Relaxed structures: InOBr on Bi2Te2Se

In the stack, the two sheets are strained by up to about 3% to share a cell.

The stack (Bi20Br22In22O22Se10Te20), relaxed in r2SCAN+rVV10:
116
Lattice="8.7373 0 0 -2.9422 18.4185 0 0 0 30.731" pbc="T T F"
Te 2.075 3.66 7.013
Te 6.442 3.66 7.014
Te -0.262 7.343 7.014
Te 4.106 7.343 7.013
Te 1.77 11.026 7.013
Te 6.138 11.027 7.014
Te -0.566 14.709 7.014
Te 3.803 14.71 7.014
Te -2.902 18.394 7.013
Te 1.468 18.394 7.013
Bi -0.102 2.454 8.763
Bi 4.265 2.456 8.762
Bi 1.931 6.139 8.765
Bi 6.298 6.138 8.763
Bi -0.402 9.822 8.765
Bi 3.963 9.823 8.763
Bi 1.629 13.507 8.765
Bi 5.998 13.505 8.764
Bi -0.708 17.191 8.765
Bi 3.659 17.19 8.763
Se 2.133 1.222 10.619
Se 6.506 1.229 10.622
Se -0.201 4.911 10.621
Se 4.168 4.914 10.617
Se 1.826 8.598 10.622
Se 6.199 8.6 10.626
Se -0.509 12.277 10.626
Se 3.859 12.28 10.625
Se 1.525 15.959 10.623
Se 5.896 15.963 10.628
Bi 4.375 -0.001 12.484
Bi 2.04 3.682 12.469
Bi 6.401 3.687 12.475
Bi -0.306 7.37 12.473
Bi 4.068 7.373 12.481
Bi 1.732 11.052 12.49
Bi 6.094 11.053 12.488
Bi -0.604 14.732 12.49
Bi 3.764 14.735 12.496
Bi -2.942 18.415 12.481
Te -0.138 2.494 14.212
Te 4.234 2.473 14.231
Te 1.889 6.151 14.213
Te 6.25 6.172 14.228
Te -0.457 9.844 14.229
Te 3.917 9.842 14.25
Te -0.735 17.219 14.232
Te 3.624 17.22 14.25
Te 1.591 13.526 14.252
Te 5.954 13.536 14.25
Br 4.675 0.175 17.798
Br 8.377 1.828 17.829
Br 3.337 3.531 17.811
Br 7.065 5.179 17.813
Br 2.024 6.884 17.827
Br 5.729 8.538 17.798
Br 0.707 10.227 17.817
Br 4.396 11.892 17.802
Br -0.637 13.565 17.802
Br 3.065 15.238 17.801
Br -1.984 16.907 17.815
In 0.311 0.167 19.785
In 4.013 1.844 19.773
In 7.72 3.517 19.785
In 2.685 5.194 19.783
In 6.388 6.867 19.771
In 1.358 8.545 19.784
In 5.061 10.216 19.77
In 0.026 11.893 19.776
In 3.73 13.565 19.772
In -1.305 15.239 19.772
In 2.4 16.914 19.767
O 2.164 1.008 20.438
O 5.865 2.68 20.436
O 0.833 4.356 20.441
O 4.538 6.032 20.435
O -0.497 7.704 20.433
O 3.211 9.381 20.438
O 6.912 11.053 20.433
O 1.878 12.73 20.437
O 5.581 14.402 20.435
O 0.548 16.076 20.432
O 4.25 17.75 20.438
O 4.679 0.168 21.112
O 8.384 1.843 21.126
O 3.351 3.518 21.119
O 7.052 5.195 21.119
O 2.021 6.866 21.125
O 5.725 8.543 21.112
O 0.691 10.218 21.12
O 4.395 11.891 21.114
O -0.64 13.567 21.115
O 3.064 15.24 21.112
O -1.967 16.913 21.119
In 6.529 1.006 21.779
In 1.499 2.682 21.783
In 5.202 4.356 21.781
In 0.166 6.032 21.779
In 3.874 7.706 21.779
In -1.16 9.377 21.776
In 2.544 11.055 21.78
In 6.246 12.728 21.779
In 1.214 14.403 21.777
In 4.916 16.076 21.777
In -0.113 17.75 21.779
Br 2.162 1.006 23.743
Br 5.866 2.681 23.742
Br 0.832 4.357 23.743
Br 4.538 6.031 23.743
Br -0.498 7.705 23.743
Br 3.207 9.379 23.743
Br 6.912 11.053 23.739
Br 1.878 12.728 23.742
Br 5.582 14.402 23.741
Br 0.55 16.076 23.741
Br 4.252 17.751 23.742
